Relaxed structures from a DFT study of interstitial H in amorphous In-Ga-Zn oxide (In:Ga:Zn = 1:3:2)

They can include metastable forms and reference structures, such as a clean host or a free molecule. Learned potentials proposed many of the starting structures, and made any amorphous part.

A periodic cell (Ga36HIn12O96Zn24, charge -1), relaxed in HSE06:
169
Lattice="12.9185 0 0 0 12.9185 0 0 0 12.9185" pbc="T T T"
O 2.564 2.183 0.101
Ga 10.351 4.824 0.301
Zn 4.701 8.68 0.331
O 10.714 11.834 0.263
O 2.147 5.11 0.373
O 4.366 10.581 0.464
O 7.103 12.387 0.598
O 6.617 3.055 0.782
Zn 7.5 6.394 0.763
O 1.293 7.826 0.804
Ga 11.041 1.726 0.899
O 4.659 0.419 0.964
O 0.533 10.749 1.034
Zn 6.46 1.23 1.221
O 11.379 3.543 1.174
O 11.438 8.109 1.179
O 8.647 9.856 1.239
In 2.543 11.281 1.239
Ga 5.527 11.696 1.325
O 12.53 0.769 1.431
O 9.224 5.673 1.424
Ga 12.126 11.902 1.443
In 8.961 12.106 1.353
O 5.605 5.614 1.458
Zn 1.437 1.573 1.635
O 9.709 1.145 2.008
Ga 12.903 7.357 2.014
Ga 5.674 3.958 2.145
O 4.552 8.285 2.22
Zn 10.328 9.291 2.216
O 7.35 7.536 2.32
O 2.216 0.018 2.434
In 2.251 4.751 2.417
O 0.988 3.153 2.695
O 0.043 5.664 2.657
O 4.019 3.399 2.83
Ga 12.263 3.971 2.772
Ga 5.577 6.926 2.753
Zn 7.366 9.436 2.86
O 5.908 10.84 2.929
O 11.487 10.853 2.921
O 2.504 10.182 3.031
O 6.65 0.838 3.097
Zn 9.002 6.584 3.148
Zn 2.834 8.177 3.225
O 8.722 11.534 3.353
O 3.02 6.226 3.532
O 0.527 8.315 3.487
O 6.761 3.864 3.645
Zn 0.577 10.26 3.584
O 9.92 8.201 3.75
Zn 10.032 1.795 3.886
Zn 4.241 10.354 4.04
O 11.052 3.555 4.084
Zn 6.948 12.082 4.075
Ga 10.31 11.56 4.22
Ga 2.385 12.685 4.222
Ga 6.913 2.15 4.285
Ga 3.767 2.653 4.51
O 5.93 6.419 4.463
O 11.054 0.222 4.681
O 8.856 5.475 4.796
O 0.799 11.853 4.789
O 3.975 12.072 4.845
O 2.398 1.473 4.936
O 7.393 9.156 4.85
Zn 0.058 7.323 5.026
O 3.913 8.688 4.977
O 8.516 1.961 5.094
Ga 7.059 5.109 5.112
O 5.344 1.986 5.348
Ga 9.151 8.873 5.263
Ga 10.48 4.77 5.411
Zn 3.194 5.691 5.401
O 10.028 10.487 5.677
Ga 12.549 12.899 5.725
O 3.131 3.825 5.767
O 11.742 6.069 5.845
In 5.789 8.101 5.802
O 6.843 12.306 5.991
O 1.526 6.621 6.179
Zn 4.776 0.097 6.279
O 12.696 8.937 6.282
Zn 8.087 0.819 6.602
O 12.764 1.542 6.583
O 6.286 4.303 6.551
In 2.771 8.178 6.745
In 1.865 2.401 6.809
O 4.247 6.684 6.756
O 9.525 7.922 6.794
O 10.429 3.919 7.043
O 6.969 6.802 7.003
O 2.361 10.235 6.968
Ga 5.446 2.755 7.183
Zn 0.285 5.496 7.217
O 5.571 9.625 7.244
O 9.786 0.32 7.349
Ga 0.591 10.214 7.314
Ga 6.523 11.174 7.433
O 12.458 11.781 7.373
O 3.879 1.547 7.468
In 11.467 7.913 7.58
In 10.184 11.25 7.625
In 10.882 2.024 7.661
O 6.871 1.749 7.863
O 0.816 3.827 7.895
In 5.492 5.713 8.044
Ga 8.325 7.333 8.025
O 5.037 12.139 8.102
O 8.123 10.962 8.369
In 3.912 10.352 8.505
O 10.713 9.526 8.65
O 4.871 3.815 8.677
Zn 10.565 5.019 8.66
O 12.125 6.337 8.691
O 3.061 8.381 8.849
Zn 0.18 0.079 8.881
O 1.634 1.427 8.865
Ga 3.379 0.655 9.031
O 0.373 9.411 9.034
O 9.039 6.09 9.146
H 7.902 9.445 9.063
O 9.37 2.473 9.341
O 7.687 8.525 9.348
O 11.988 1.615 9.415
O 2.665 11.889 9.412
Ga 7.692 1.793 9.489
Ga 0.434 2.941 9.478
O 5.808 6.659 9.907
O 11.589 4.053 10.036
Ga 1.676 8.446 10.005
Ga 11.786 10.153 10.027
O 10.402 11.648 10.024
O 5.174 10.001 10.144
Ga 8.585 11.616 10.096
O 7.631 0.199 10.338
Ga 4.934 3.107 10.341
Ga 6.005 8.441 10.349
O 12.88 11.758 10.517
O 4.023 1.507 10.584
O 6.744 2.869 10.725
Zn 12.739 5.567 10.659
Ga 10.49 2.763 10.751
Zn 8.266 6.456 10.809
O 1.156 3.893 10.857
O 1.217 6.924 10.939
Ga 1.765 11.44 10.948
In 5.777 11.879 11.178
O 1.879 9.677 11.395
O 7.79 10.621 11.368
Zn 11.298 12.644 11.444
O 4.188 4.223 11.547
O 11.806 9.07 11.518
Zn 5.126 5.937 11.682
O 10.93 1.509 12
O 9.34 3.734 12.048
O 7.109 5.48 12.011
O 9.11 7.784 12.024
Ga 2.466 3.738 12.092
Ga 7.49 3.688 12.206
O 11.395 5.96 12.181
O 3.885 7.308 12.173
O 6.453 8.346 12.225
O 2.324 12.431 12.347
Ga 3.648 0.802 12.377
Ga 10.903 7.713 12.365
Ga 2.198 6.79 12.516
Ga 8.062 9.247 12.508
Zn 0.43 9.293 12.71
